Relaxed structures: MoPb on amorphous SiO2

The learned potential PET-MAD made the oxide and the electrode by melting and quenching. DFT then relaxed the atoms toward forces of 0.1 eV/Å.

A periodic stack of oxide and electrode (Mo27O68Pb26Si34), relaxed in r2SCAN:
155
Lattice="10.5 0 0 0 10.5 0 0 0 26.3128" pbc="T T T"
Si 4.7 1.095 0.055
Si 1.547 7.323 0.149
O 5.831 7.704 0.228
O 1.069 5.774 0.286
O 3.282 1.778 0.379
Si 4.361 8.45 0.367
O 8.308 8.857 0.369
O 7.597 3.21 0.581
Si 2.082 2.591 1.084
Si 7.218 7.923 1.085
O 5.769 1.391 1.226
O 1.148 8.288 1.398
O 8.031 6.598 1.629
Si 7.114 2.124 1.748
O 1.084 1.627 1.906
O 4.008 8.598 1.931
O 8.219 0.973 2.119
O 2.708 3.673 2.133
O 6.681 8.652 2.418
Si 0.894 8.877 2.91
O 9.814 9.382 2.903
Si 5.172 8.763 2.999
O 6.719 2.803 3.187
Si 8.325 6.229 3.177
Si 8.892 0.161 3.382
Si 1.049 1.243 3.477
O 1.672 10.218 3.464
O 9.513 5.149 3.645
O 5.146 10.211 3.69
Si 2.833 3.655 3.757
O 1.481 7.669 3.844
O 6.941 5.74 3.873
O 10.017 1.169 4.033
O 4.921 7.553 4.008
O 4.322 3.241 4.21
O 1.856 2.425 4.27
O 2.511 5.152 4.324
O 8.959 7.34 4.256
O 7.725 10.282 4.486
Si 5.839 2.832 4.564
Si 2.031 6.594 4.937
Si 6.15 10.378 4.961
Si 9.651 6.058 5.068
O 5.895 1.419 5.4
Si 6.913 5.444 5.488
O 6.417 3.916 5.623
Si 4.868 7.635 5.611
O 0.616 6.22 5.728
O 3.258 7.25 5.856
O 5.583 9.135 5.947
O 8.45 5.572 6.08
O 5.857 6.477 6.192
Pb 10.456 10.045 7.15
Pb 3.08 0.753 7.428
Pb 8.612 1.969 7.599
Pb 6.858 10.184 8.88
Pb 2.76 8.954 9.359
Pb 10.13 8.102 9.532
Pb 0.991 1.158 9.629
Pb 3.49 4.551 9.6
Pb 5.362 6.905 9.661
Pb 8.109 5.588 9.927
Pb 0.473 4.529 9.995
Pb 4.62 1.5 10.149
Pb 8.404 2.229 10.593
Mo 1.9 7.145 11.338
Mo 5.934 4.115 11.381
Pb 8.003 9.38 11.629
Mo 0.434 9.659 12.033
Pb 4.708 8.741 12.143
Mo 0.574 2.141 12.204
Mo 9.779 6.83 12.228
Mo 2.726 0.247 12.251
Mo 3.834 5.844 12.32
Mo 3.553 3 12.383
Mo 6.901 6.714 12.575
Mo 8.689 4.298 12.747
Mo 6.512 2.042 12.771
Mo 1.166 4.792 12.862
Mo 9.122 1.138 13.459
Mo 5.57 4.489 13.756
Mo 1.964 7.732 13.782
Mo 9.421 8.386 14.078
Mo 0.811 0.056 14.289
Mo 4.515 1.838 14.428
Mo 4.907 7.134 14.5
Mo 3.475 9.909 14.536
Mo 2.036 2.34 14.578
Mo 10.17 3.452 14.589
Mo 2.953 4.883 14.642
Mo 7.843 5.728 14.618
Mo 7.324 2.938 14.9
Pb 6.824 10.153 14.878
Mo 0.057 6.131 15.004
Mo 2.84 6.882 16.052
Pb 0.626 8.833 16.547
Pb 9.556 1.278 16.679
Pb 5.421 5.208 16.718
Pb 8.1 7.664 16.846
Pb 2.832 0.806 17.06
Pb 5.83 1.962 17.139
Pb 1.609 3.912 17.102
Pb 4.876 8.78 17.132
Pb 8.842 4.46 17.17
Pb 0.483 6.447 18.359
O 2.607 9.525 20.133
O 2.625 1.896 20.314
O 3.922 4.38 20.309
O 7.141 0.246 20.404
O 4.29 7.135 20.442
O 9.242 8.936 20.57
Si 2.237 0.44 20.924
O 5.102 2.106 20.882
Si 3.811 8.66 20.854
O 4.9 9.88 20.929
Si 3.694 2.918 21.019
O 0.629 0.391 21.066
Si 5.806 0.707 21.226
Si 4.206 5.694 21.258
Si 7.898 9.596 21.266
Si 10.171 9.759 21.675
O 6.837 8.548 21.93
O 5.512 5.246 22.196
O 2.929 5.761 22.276
O 2.994 0.433 22.393
O 3.263 8.38 22.363
O 8.835 10.384 22.393
O 3.161 3.22 22.545
O 6.368 0.933 22.748
O 0.469 8.845 22.735
Si 3.407 9.659 23.338
Si 2.87 4.59 23.405
Si 6.238 8.449 23.457
O 4.992 9.504 23.767
Si 5.582 5.454 23.852
O 5.579 7.061 23.882
Si 6.712 1.441 24.239
O 7.711 2.715 24.243
O 1.448 4.661 24.181
O 7.621 8.583 24.276
Si 0.726 9.094 24.315
O 4.165 4.832 24.398
O 2.237 9.71 24.478
O 6.819 4.962 24.82
O 9.971 9.931 24.926
O 5.29 1.723 24.987
O 0.731 7.713 25.12
O 7.501 0.419 25.222
Si 8.411 9.6 25.247
Si 7.922 3.855 25.387
O 9.463 4.45 25.384
Si 0.601 4.569 25.584
O 3.146 7.536 26.115
O 4.483 9.994 26.21
O 1.14 3.224 26.27

A periodic stack of oxide and electrode (Mo27O68Pb26Si34), relaxed in r2SCAN:
155
Lattice="10.5 0 0 0 10.5 0 0 0 27.2356" pbc="T T T"
O 1.151 5.98 0.059
O 3.355 0.076 0.181
O 2.399 3.669 0.679
O 5.002 8.61 0.934
Si 6.408 7.838 1.078
O 9.759 7.631 1.162
Si 0.238 6.357 1.352
Si 3.969 9.755 1.401
O 7.543 8.918 1.457
O 9.897 4.989 1.612
O 1.409 1.409 1.99
O 2.711 8.952 2.043
O 9.766 10.17 2.039
Si 2.164 2.872 2.095
Si 9.012 8.737 2.1
O 6.252 6.679 2.24
O 4.714 0.357 2.33
O 9.62 2.386 2.494
O 1.163 6.824 2.615
Si 10.47 0.988 2.673
Si 10.11 3.91 2.808
O 3.553 2.62 2.876
O 1.22 3.797 3.039
O 3.697 6.629 2.952
Si 2.458 7.686 3.015
Si 5.187 7.016 3.412
Si 4.29 1.337 3.534
O 8.787 8.153 3.61
O 5.318 8.656 3.704
O 9.413 4.627 4.045
O 0.215 0.524 4.228
O 5.545 1.945 4.376
O 3.349 0.464 4.529
O 2.353 8.359 4.489
O 8.267 1.968 4.699
O 5.449 6.704 5.012
Si 6.791 2.58 5.141
O 6.994 4.221 5.055
Si 8.565 8.031 5.217
Si 5.575 8.348 5.306
Si 2.929 9.625 5.342
Si 8.511 4.827 5.352
O 8.576 6.441 5.672
O 7.112 8.65 5.723
Si 0.095 10.383 5.716
O 9.721 9.003 5.838
O 4.33 9.084 6.079
O 1.624 10.07 6.239
Si 8.744 2.17 6.287
O 9.182 3.765 6.453
O 9.854 1.042 6.646
O 7.123 2.133 6.727
Pb 3.222 3.188 6.904
Pb 1.827 5.935 7.888
Pb 3.311 0.763 9.006
Pb 0.847 2.793 8.978
Pb 3.741 8.003 9.204
Pb 4.388 4.747 9.26
Pb 7.389 5.759 9.579
Pb 8.152 2.67 9.931
Pb 10.427 5.601 10.298
Pb 8.207 8.749 10.319
Pb 5.869 0.532 10.754
Pb 1.429 8.851 11.126
Pb 3.258 2.829 11.381
Mo 2.552 6.049 11.472
Pb 0.252 1.681 11.905
Pb 5.109 7.393 11.975
Pb 6.272 4.157 12.264
Mo 9.084 4.255 12.525
Mo 7.91 6.703 12.582
Mo 7.953 1.586 12.769
Mo 9.475 9.52 12.759
Mo 1.204 4.457 13.001
Mo 10.394 7.032 13.039
Mo 6.802 9.606 13.101
Mo 3.938 9.898 13.397
Mo 5.151 1.779 13.486
Mo 2.535 7.266 13.622
Mo 3.762 4.762 13.804
Mo 1.322 10.19 13.946
Mo 2.502 2.218 14.143
Mo 10.391 2.608 14.735
Mo 9.271 5.272 14.734
Mo 7.668 2.862 14.787
Mo 8.021 8.1 14.787
Mo 4.996 8.137 14.939
Mo 9.118 0.174 14.986
Mo 6.389 0.407 15.202
Pb 6.486 5.611 15.331
Mo 0.165 8.139 15.327
Mo 1.252 5.575 15.354
Mo 3.695 0.228 15.699
Mo 2.682 8.422 15.949
Mo 3.685 5.744 15.992
Mo 0.9 0.541 16.182
Pb 4.786 2.933 16.253
Pb 1.671 3.23 17.177
Pb 8.729 2.02 17.341
Pb 8.885 6.453 17.429
Pb 6.734 9.09 17.404
Pb 9.837 9.405 18.023
Pb 1.404 6.73 18.153
Pb 4.457 7.409 18.328
Pb 2.689 10.041 18.458
O 10.459 3.055 20.027
O 2.216 2.026 20.954
O 5.809 5.531 21.002
O 4.689 0.768 21.075
Si 0.616 1.999 21.142
O 8.298 4.156 21.142
O 0.08 0.467 21.22
O 10.318 8.194 21.246
Si 9.906 4.023 21.26
Si 3.674 1.974 21.613
O 4.389 3.4 21.581
O 10.489 5.52 21.562
Si 7.276 5.278 21.725
O 8.145 6.637 21.824
Si 9.749 6.885 22.042
Si 10.466 9.602 22.089
Si 5.052 4.707 22.24
O 0.052 2.971 22.361
Si 4.646 0.089 22.576
O 3.921 9.144 22.677
O 6.507 4.591 23.033
O 1.295 9.447 23.007
O 9.091 9.601 22.988
O 3.604 1.285 23.108
O 3.927 5.354 23.178
O 6.021 0.144 23.421
O 9.898 7.25 23.648
Si 2.651 8.902 23.69
O 2.553 7.342 24.105
Si 8.951 8.481 24.189
O 7.508 7.778 24.42
O 10.198 1.384 24.5
Si 3.6 6.177 24.538
Si 6.137 0.278 25.049
O 4.992 6.88 24.999
O 2.98 9.738 25.019
O 7.613 0.854 25.433
Si 9.215 0.54 25.549
Si 6.271 7.745 25.47
O 9.37 9.398 25.484
O 4.85 1.127 25.573
O 2.953 5.168 25.65
O 2.141 1.603 25.734
Si 0.588 2.043 25.747
O 5.91 9.307 25.679
Si 3.344 0.542 25.892
O 0.694 3.661 25.946
Si 1.813 4.612 26.693
O 10.046 1.25 26.808
O 6.745 7.142 26.897

A periodic stack of oxide and electrode (Mo27O68Pb26Si34), relaxed in r2SCAN:
155
Lattice="10.5 0 0 0 10.5 0 0 0 27.3388" pbc="T T T"
Si 1.649 9.551 0.278
O 0.589 2.064 0.413
O 1.408 5.497 0.435
Si 0.342 6.731 0.404
O 1.123 8.102 0.714
O 6.444 8.444 0.888
O 3.824 4.526 1.086
Si 3.964 2.895 1.227
O 9.629 6.636 1.461
O 1.69 0.005 1.584
Si 1.264 1.561 1.818
O 5.242 2.291 2.015
O 2.627 2.412 2.013
O 7.102 0.297 2.207
Si 6.805 9.169 2.27
Si 9.245 7.155 2.941
O 8.108 8.354 2.895
Si 6.304 1.523 2.971
O 5.339 9.074 3.001
O 0.217 1.724 3.052
O 7.179 2.705 3.65
O 8.71 5.851 3.735
O 0.18 7.515 3.674
O 3.132 0.185 4.136
Si 4.626 9.981 4.14
O 5.613 0.767 4.247
O 10.442 3.851 4.547
Si 10.406 2.213 4.591
O 4.547 4.813 4.961
Si 9.406 5.048 4.967
O 2.177 5.897 4.991
Si 0.934 6.974 5.027
Si 7.562 2.904 5.231
O 8.918 1.899 5.273
O 4.479 8.898 5.328
O 1.109 1.498 5.446
Si 2.633 0.922 5.542
O 8.157 4.341 5.7
O 1.606 8.303 5.657
O 3.627 2.189 5.776
O 10.249 6.159 5.817
Si 4.586 3.486 5.987
Si 3.49 5.675 5.957
O 6.129 2.893 6.076
Si 3.118 8.638 6.191
O 2.813 10.216 6.678
O 3.597 7.128 6.751
O 3.708 4.447 7.081
Pb 7.319 7.304 8.881
Pb 0.834 1.624 9.133
Pb 5.577 10.178 9.238
Pb 8.646 10.481 9.371
Pb 8.482 3.177 9.539
Pb 10.221 6.465 9.535
Pb 3.961 2.47 9.582
Pb 5.863 4.916 10.077
Mo 1.328 4.19 10.431
Pb 3.125 6.567 10.365
Pb 1.242 9.395 10.58
Mo 8.996 8.478 11.431
Mo 8.081 5.987 11.781
Mo 7.029 0.764 11.879
Mo 1.847 2.286 11.907
Pb 6.159 8.383 11.909
Mo 10.004 3.776 12.045
Pb 4.021 0.368 12.086
Mo 9.581 1.103 12.09
Mo 7.273 3.385 12.304
Mo 4.532 3.397 12.362
Mo 0.078 6.217 12.586
Mo 2.292 4.804 12.731
Mo 5.058 5.94 12.849
Mo 10.431 8.649 13.386
Pb 2.748 7.718 13.603
Mo 8.13 7.268 13.887
Mo 8.152 10.131 13.893
Mo 5.976 1.573 14.072
Pb 1.099 0.488 14.253
Mo 8.586 2.171 14.287
Mo 0.77 3.406 14.314
Mo 3.379 2.407 14.394
Mo 9.033 4.807 14.534
Mo 6.387 4.508 14.573
Mo 3.642 5.046 14.914
Mo 0.614 6.228 15.001
Mo 5.601 7.347 15.068
Pb 4.199 10.064 15.522
Mo 5.095 2.712 16.31
Mo 7.503 6.555 16.287
Pb 9.657 8.652 16.326
Pb 7.045 0.372 16.709
Pb 10.161 1.324 16.881
Mo 5.22 5.232 16.872
Pb 2.226 3.561 17.116
Pb 7.849 3.565 17.08
Pb 2.755 6.917 17.14
Pb 10.123 5.655 17.709
Pb 5.478 8.238 18.056
Pb 3.888 0.911 18.334
Pb 7.211 5.862 19.273
Pb 4.571 3.871 19.359
O 8.034 1.413 19.912
O 10.421 2.469 20.416
O 10.498 10.307 20.436
Si 9.534 1.121 20.632
O 0.56 7.548 20.746
O 1.153 4.834 21.088
O 6.166 0.078 21.273
Si 7.265 1.281 21.39
Si 0.264 9.017 21.434
Si 0.389 3.466 21.595
Si 1.123 6.347 21.725
O 8.753 1.013 22.084
O 2.591 6.852 22.23
O 9.338 8.868 22.16
O 6.553 2.38 22.386
O 4.253 8.93 22.388
O 1.556 9.239 22.439
O 9.61 3.972 22.487
O 1.27 2.54 22.614
Si 5.552 9.858 22.617
Si 2.838 8.315 22.923
O 0.145 6.281 23.028
O 6.838 9.043 23.175
Si 8.44 9.029 23.472
O 5.126 0.565 23.627
Si 10.03 4.947 23.728
Si 5.95 1.959 23.859
Si 1.222 2.698 24.235
O 8.724 7.732 24.329
O 8.887 10.289 24.374
O 0.769 4.237 24.509
O 2.915 8.138 24.542
O 5.047 3.093 24.567
O 8.799 5.231 24.732
O 2.647 2.251 24.813
O 7.106 1.637 24.932
O 0.16 1.81 25.044
Si 7.997 0.452 25.545
Si 8.749 6.67 25.494
Si 3.795 3.049 25.598
O 5.222 8.237 25.789
O 3.212 4.518 25.916
Si 3.639 8.136 26.003
O 7.195 9.728 26.182
O 10.141 6.792 26.297
O 7.449 6.968 26.396
Si 10.479 1.198 26.522
Si 6.583 8.327 26.639
O 0.637 10.22 26.55
O 8.889 1.084 26.726
O 3.445 6.826 26.927
O 3.088 9.379 26.891
O 4.093 2.333 27.031
Si 2.962 5.343 27.292

A periodic stack of oxide and electrode (Mo27O68Pb26Si34), relaxed in r2SCAN:
155
Lattice="10.5 0 0 0 10.5 0 0 0 26.6484" pbc="T T T"
Si 7.279 4.59 0.195
O 6.003 5.585 0.163
Si 4.467 6.013 0.464
O 0.056 3.409 0.624
O 8.65 5.336 0.628
O 2.606 2.616 0.727
O 8.594 10.155 1.037
O 0.653 5.923 1.224
O 7.073 3.395 1.279
Si 10.004 4.777 1.307
O 4.315 7.404 1.292
Si 3.307 8.669 1.292
O 3.826 4.87 1.404
Si 3.457 3.378 1.861
O 1.869 8.206 1.875
O 9.702 7.966 1.974
O 4.8 2.51 2.081
Si 0.632 7.23 2.189
O 3.916 9.85 2.209
Si 9.042 9.377 2.382
Si 6.284 2.899 2.605
O 9.7 4.57 2.896
O 2.49 3.518 3.15
O 7.695 9.283 3.275
O 10.189 10.087 3.279
O 7.123 1.719 3.382
O 6.064 4.06 3.735
O 0.631 6.658 3.723
O 6.91 6.776 3.692
O 0.364 1.978 3.813
Si 4.18 10.031 3.777
O 4.609 1.029 4.228
Si 10.272 5.356 4.204
Si 6.758 8.346 4.173
Si 1.496 3.031 4.311
O 5.268 8.93 4.25
Si 10.336 0.613 4.512
O 2.772 9.898 4.573
Si 7.543 1.544 4.971
O 0.761 4.321 4.969
O 9.037 5.817 5.144
O 8.899 0.764 5.19
Si 7.533 6.398 5.185
Si 6.277 3.911 5.344
O 2.357 2.177 5.371
O 7.645 3.057 5.557
Si 2.387 0.56 5.668
O 7.386 7.967 5.674
O 0.798 0.207 5.781
Si 4.924 1.396 5.806
O 6.432 0.787 5.907
O 5.055 3.022 5.972
O 6.532 5.378 5.966
O 3.733 0.625 6.643
Pb 2.998 5.951 6.941
Pb 0.687 7.965 7.638
Pb 4.132 8.349 8.661
Pb 0.377 4.833 8.808
Pb 8.452 7.208 8.959
Pb 5.457 1.654 9.464
Pb 3.795 4.351 9.526
Pb 1.558 2.026 9.565
Pb 10.497 9.866 10.072
Pb 8.562 2.479 10.506
Pb 5.82 6.57 10.597
Pb 1.877 7.169 10.575
Pb 7.263 9.628 10.614
Pb 3.529 10.025 11.235
Pb 8.905 5.392 11.476
Mo 5.94 3.783 11.64
Mo 1.495 4.332 11.637
Mo 3.582 2.503 11.91
Mo 6.24 1.368 12.355
Mo 1.295 1.414 12.537
Mo 3.602 5.505 12.563
Mo 9.211 0.534 12.663
Mo 0.751 9.286 12.839
Mo 8.297 7.937 12.951
Mo 5.412 8.278 12.958
Mo 0.57 6.461 13.103
Mo 6.58 5.606 13.337
Mo 10.39 3.488 13.501
Mo 2.908 7.936 13.725
Mo 7.776 2.826 13.771
Mo 4.211 0.528 13.863
Mo 4.666 3.53 14.025
Mo 7.254 10.076 14.065
Mo 2.159 5.208 14.517
Mo 9.105 5.503 14.537
Mo 2.159 2.233 14.701
Mo 9.884 1.144 14.839
Mo 1.948 10.088 14.903
Mo 4.686 6.341 15.065
Mo 7.316 7.393 15.152
Mo 6.014 1.557 15.256
Mo 4.955 9.004 15.273
Pb 10.038 8.533 15.449
Pb 6.638 4.54 16.179
Pb 0.375 3.887 16.459
Pb 2.505 7.618 16.791
Pb 3.588 4.025 16.927
Pb 3.905 0.624 17.109
Pb 7.386 9.811 17.097
Pb 8.279 2.267 17.284
Pb 0.889 0.864 17.436
Pb 8.959 6.135 17.554
Pb 5.553 7.36 17.844
O 4.73 4.572 19.695
O 2.401 2.808 20.621
O 7.271 3.837 20.679
O 10.11 3.816 20.716
Si 3.498 4.074 20.716
O 2.196 5.109 20.882
Si 5.84 4.598 20.952
O 8.768 1.621 21.103
Si 1.186 3.818 21.198
O 10.178 9.702 21.171
Si 8.667 3.237 21.314
O 6.158 6.107 21.463
O 8.36 7.558 21.498
O 4.659 3.919 21.918
Si 9.502 0.49 21.987
Si 9.348 8.655 22.149
Si 7.154 6.944 22.42
O 1.072 3.587 22.797
O 8.527 9.949 22.82
O 8.501 3.493 22.902
O 10.499 1.188 23.056
O 6.525 8.22 23.186
O 10.209 7.876 23.278
O 7.727 5.943 23.544
O 1.962 5.837 23.579
Si 1.02 4.608 24.03
Si 8.444 4.603 24.077
O 3.114 8.1 24.079
O 4.83 10.092 24.234
O 9.985 4.958 24.424
Si 6.156 9.111 24.481
Si 0.253 0.75 24.601
O 0.907 9.776 24.59
Si 2.491 6.778 24.762
Si 0.158 8.351 24.774
Si 3.964 9.008 25.104
O 7.599 4.041 25.339
O 9.366 0.737 25.425
O 1.73 4.129 25.389
O 7.195 9.927 25.363
O 1.21 1.686 25.452
O 1.127 7.294 25.501
O 5.321 8.145 25.511
O 9.374 8.582 25.718
O 3.546 6.116 25.778
Si 8.62 9.974 26.081
Si 1.37 2.953 26.42
O 3.145 9.324 26.457

A periodic stack of oxide and electrode (Mo27O68Pb26Si34), relaxed in r2SCAN:
155
Lattice="10.5 0 0 0 10.5 0 0 0 27.2319" pbc="T T T"
O 5.88 4.325 0.005
Si 0.905 5.952 0.153
O 1.514 1.652 0.35
Si 0.593 3.006 0.498
O 4.771 7.908 0.578
O 7.342 9.673 0.641
O 1.154 4.482 0.804
O 1.072 9.57 0.847
O 0.461 7.018 1.29
Si 5.83 5.027 1.448
O 7.075 6.136 1.57
O 10.001 2.789 1.685
O 4.354 5.645 1.726
Si 4.165 7.264 1.919
Si 1.171 8.341 1.914
O 2.691 7.855 2.189
Si 7.709 10.036 2.152
O 9.265 10.462 2.303
O 6.809 0.886 2.462
O 6.438 4.21 2.765
O 9.097 4.911 3.041
Si 7.571 5.427 2.986
Si 9.826 3.461 3.153
O 5.037 7.643 3.204
O 7.451 8.77 3.151
O 0.474 8.836 3.309
Si 10.229 10.268 3.603
O 0.933 0.864 3.784
Si 6.031 1.093 3.836
O 0.784 3.491 3.906
O 4.602 1.831 4.044
Si 6.402 7.849 4.029
O 8.881 2.537 4.062
O 7.228 6.436 4.198
O 5.661 10.076 4.26
Si 1.077 2.148 4.805
O 9.231 10.499 4.891
O 6.984 1.57 5.083
Si 8.896 1.562 5.405
Si 3.965 1.553 5.546
O 2.511 2.211 5.545
O 5.858 8.123 5.599
Si 5.367 9.659 5.802
O 10.446 1.996 5.944
O 3.895 10.424 5.944
O 5.037 2.189 6.61
Si 6.565 1.514 6.847
O 8.222 1.788 6.932
O 6.301 10.375 6.921
Pb 1.738 6.088 7.65
Pb 9.458 4.195 7.987
Pb 1.667 9.352 8.023
Pb 9.056 7.856 8.561
Pb 4.194 4.473 9.339
Pb 9.843 0.432 9.533
Pb 6.578 2.293 9.584
Pb 1.475 2.994 9.564
Pb 4.097 7.663 9.637
Pb 7.287 5.532 9.926
Pb 3.576 0.695 9.995
Pb 6.815 9.417 10.188
Pb 0.377 6.125 10.349
Mo 9.223 3.253 10.846
Pb 1.696 8.987 11.309
Mo 8.221 1.21 11.829
Mo 5.488 1.126 12.112
Mo 9.391 8.775 12.068
Mo 0.7 1.25 12.172
Mo 3.396 2.84 12.299
Mo 0.838 4.055 12.329
Pb 4.292 5.666 12.299
Mo 6.813 7.139 12.45
Mo 4.695 8.919 12.426
Mo 6.662 3.599 12.453
Mo 8.882 5.662 12.475
Mo 0.646 6.805 13.211
Mo 7.293 9.667 13.171
Mo 3.021 0.34 13.286
Mo 9.259 3.054 13.505
Mo 9.462 0.4 14.147
Mo 0.924 9.475 14.148
Mo 2.245 4.716 14.251
Mo 6.942 1.804 14.379
Mo 1.222 2.216 14.399
Mo 4.473 2.544 14.549
Mo 7.63 5.112 14.542
Mo 9.156 7.791 14.458
Pb 3.267 7.829 14.733
Mo 5.184 10.386 14.725
Mo 6.146 7.562 14.809
Mo 10.312 4.965 14.937
Mo 7.435 9.547 15.714
Pb 4.954 5.008 15.761
Pb 2.805 0.657 16.404
Pb 9.108 2.605 16.51
Pb 0.941 7.086 16.63
Pb 10.319 10.053 16.908
Pb 1.946 3.814 17.034
Pb 8.227 6.45 17.085
Pb 6.083 1.578 17.219
Pb 4.779 8.81 17.377
Pb 7.677 9.17 18.6
O 8.913 4.231 19.98
O 0.855 2.787 20.328
O 0.811 5.526 20.305
Si 10.468 4.134 20.578
O 2.055 0.351 21.275
O 2.062 7.985 21.331
Si 1.155 1.72 21.549
Si 8.351 4.521 21.534
Si 1.51 6.416 21.527
O 10.165 0.983 21.735
O 9.223 8.545 21.663
O 8.235 6.125 21.753
O 2.666 5.363 22.015
O 7.019 3.788 22.073
O 9.829 4.05 22.13
Si 1.96 9.44 22.145
Si 9.659 10.012 22.305
Si 9.27 7.129 22.508
O 1.951 2.745 22.635
O 0.297 6.596 22.565
O 4.464 3.54 22.898
Si 2.913 4.066 23
O 0.551 9.515 22.995
O 8.247 10.335 22.997
Si 6.027 3.261 23.275
O 3.027 9.605 23.348
O 6.373 1.676 23.513
Si 7.664 0.867 24.074
O 8.849 7.115 24.067
O 8.891 1.89 24.413
O 2.667 4.808 24.462
O 2.146 7.577 24.627
O 6.364 4.015 24.655
Si 2.599 9.15 24.855
Si 2.877 6.234 25.236
O 7.413 0.021 25.427
O 4.454 6.599 25.406
Si 8.973 6.735 25.639
O 1.557 10.163 25.608
O 3.937 9.176 25.748
O 6.397 8.225 25.813
Si 9.22 2.111 25.98
O 7.893 5.58 26.02
Si 7.044 4.205 26.107
O 10.374 6.092 26.144
Si 4.883 7.952 26.21
O 10.412 3.158 26.255
O 8.849 8.212 26.332
Si 7.556 9.197 26.363
O 7.884 2.868 26.546
O 9.815 0.698 26.626
O 2.369 6.232 26.77
Si 0.876 0.245 26.981

A periodic stack of oxide and electrode (Mo27O68Pb26Si34), relaxed in r2SCAN:
155
Lattice="10.5 0 0 0 10.5 0 0 0 25.0868" pbc="T T T"
Si 6.488 0.23 0.018
Si 6.388 5.483 0.36
O 8.78 3.258 0.545
Si 3.65 6.628 0.508
O 2.768 5.301 0.884
O 5.173 10.492 0.943
O 7.759 0.181 1.004
Si 3.82 0.926 0.974
O 5.152 6.293 0.956
Si 0.141 7.788 0.997
O 0.403 6.194 1.1
O 9.026 7.972 1.064
O 2.549 0.005 1.329
O 3.225 7.944 1.317
O 0.72 3.518 1.352
O 7.59 5.658 1.442
Si 1.356 5.008 1.621
Si 9.729 3.016 1.831
O 3.928 2.088 2.118
Si 8.2 7.009 2.073
Si 2.466 9.106 2.121
O 0.909 8.628 2.172
O 9.585 1.456 2.36
Si 8.089 0.761 2.473
O 7.141 2.042 2.734
O 6.994 7.834 2.755
O 9.247 3.999 3.025
O 1.463 5.047 3.24
O 9.332 6.724 3.186
O 5.446 3.91 3.424
O 3.221 9.437 3.539
Si 4.242 2.754 3.569
O 7.736 10.175 3.649
Si 6.552 2.814 4.019
O 3.221 6.942 3.96
Si 7.098 8.722 4.101
O 2.875 3.144 4.348
O 5.278 1.86 4.546
Si 3.918 8.347 4.537
Si 9.231 4.023 4.644
Si 1.657 4.196 4.606
O 5.53 8.67 4.659
Si 9.457 6.965 4.769
O 7.804 3.238 4.989
O 0.243 3.471 5.037
O 0.513 7.378 5.101
O 8.243 8.042 5.098
Si 2.097 6.911 5.216
O 9.111 5.481 5.356
O 2.05 5.35 5.703
O 3.008 8.124 5.944
Pb 4.113 0.544 7.033
Pb 5.232 4.865 7.072
Pb 6.526 7.739 7.981
Pb 7.091 0.547 8.217
Pb 1.837 0.543 9.144
Pb 9.566 9.479 9.147
Pb 9.052 6.347 9.184
Pb 4.075 2.781 9.28
Pb 7.139 3.908 9.337
Pb 1.45 4.582 9.258
Pb 4.567 9.476 9.812
Pb 4.637 6.084 9.932
Pb 9.809 2.344 9.978
Pb 1.684 7.605 10.117
Mo 6.326 1.422 10.876
Mo 7.224 8.507 10.853
Mo 10.405 5.311 11.704
Mo 0.73 10.314 11.65
Mo 1.887 2.773 11.819
Mo 7.422 6.002 11.794
Mo 8.232 0.033 11.928
Mo 3.729 0.939 11.856
Mo 5.182 3.881 11.885
Mo 9.605 7.941 11.877
Mo 8.208 3.612 12.254
Mo 2.21 5.51 12.543
Mo 5.574 9.731 12.654
Mo 2.308 8.944 12.83
Mo 9.801 1.852 13.039
Pb 4.607 7.119 13.094
Mo 6.231 2.003 13.269
Mo 7.377 7.959 13.553
Mo 3.528 3.209 13.697
Mo 1.613 1.13 13.813
Mo 0.402 4.005 13.95
Mo 6.061 4.788 13.949
Mo 10.015 9.407 13.869
Mo 9.019 5.938 13.953
Mo 0.863 7.024 14.046
Mo 4.044 0.669 14.319
Mo 7.695 0.335 14.452
Mo 8.169 3.325 14.744
Pb 2.919 5.352 15.443
Pb 5.649 9.283 15.833
Pb 2.133 9.495 15.804
Pb 9.955 1.205 16.083
Pb 5.721 2.428 16.192
Pb 8.814 8.326 16.366
Pb 2.449 2.388 16.5
Pb 7.246 5.732 16.472
Pb 10.13 4.346 16.795
Pb 1.072 7.119 17.286
Pb 4.548 6.859 17.434
O 7.323 0.027 19.351
O 9.188 1.924 19.646
O 1.568 2.217 19.839
O 6.488 7.689 19.812
O 6.738 2.7 20.08
O 4.18 2.965 20.059
Si 7.73 1.42 20.195
Si 6.876 9.211 20.247
O 1.173 6.063 20.384
Si 0.044 2.273 20.462
O 5.646 5.168 20.48
Si 2.844 2.514 20.843
Si 5.531 3.554 20.751
Si 6.295 6.559 21.039
O 10.376 3.779 21.113
O 5.809 9.898 21.322
O 8.017 9.029 21.438
O 0.111 1.086 21.541
Si 1.103 4.79 21.469
Si 1.417 7.111 21.648
O 2.908 7.691 21.591
O 2.385 3.832 21.685
O 7.731 6.11 21.673
O 7.728 1.046 21.81
O 3.209 1.292 21.85
O 0.446 8.358 21.97
O 5.374 7.336 22.14
Si 7.132 10.106 22.329
O 5.383 3.317 22.372
O 1.153 5.867 22.717
Si 3.995 7.953 22.758
Si 0.085 0.904 23.123
O 7.764 3.276 23.203
Si 8.282 6.179 23.204
O 3.829 9.532 23.212
Si 3.082 0.492 23.258
Si 10.153 8.619 23.367
O 8.949 7.594 23.468
O 9.596 10.155 23.469
O 1.512 0.345 23.592
O 10.22 2.356 23.74
Si 6.256 3.069 23.713
O 9.366 5.044 23.692
O 6.805 9.727 23.859
O 3.631 7.01 24.026
Si 9.101 3.484 24.059
O 6.942 6.14 24.091
O 6.218 1.59 24.308
O 3.607 1.407 24.518
O 0.631 8.338 24.641
O 5.905 4.005 24.996
